Relaxed surfaces of BaSi2 (P-3m1)

Miller indices refer to the conventional cell with roughly a = 4.1 Å, c = 5.4 Å. A slab's termination, or an adsorbate's site, needn't be the most stable one. Unless it was free, the lattice is the bulk crystal's, which may come from another functional.

A (01-12) slab (14 Ba and 28 Si atoms), relaxed in r2SCAN:
42
Lattice="4.0575 0 0 0 17.6894 0 0 0 30.7345" pbc="T T F"
Ba 0 17.084 8.009
Si 0 5.312 8.846
Si 0 13.92 8.822
Si 2.029 6.376 9.435
Si 2.029 15.04 9.394
Ba 2.029 11.43 9.923
Ba 2.029 2.851 9.967
Si 2.029 16.817 10.989
Si 0 0.447 11.082
Si 2.029 7.996 11.116
Si 0 9.271 11.258
Ba 0 14.397 12.186
Ba 0 5.575 12.286
Si 0 1.881 13.056
Si 0 10.734 13.178
Si 2.029 3.199 13.274
Si 2.029 12.055 13.304
Ba 2.029 17.236 14.289
Ba 2.029 8.397 14.364
Si 2.029 4.668 15.238
Si 2.029 13.511 15.279
Si 0 6.032 15.496
Si 0 14.879 15.455
Ba 0 2.303 16.37
Ba 0 11.153 16.446
Si 0 16.334 17.43
Si 0 7.501 17.461
Si 2.029 17.655 17.556
Si 2.029 8.819 17.678
Ba 2.029 5.125 18.448
Ba 2.029 13.993 18.549
Si 2.029 1.429 19.476
Si 0 2.704 19.618
Si 2.029 10.252 19.653
Si 0 11.572 19.746
Ba 0 7.849 20.768
Ba 0 16.96 20.812
Si 0 4.324 21.299
Si 0 13.349 21.341
Si 2.029 5.388 21.889
Si 2.029 14.469 21.912
Ba 2.029 11.305 22.726
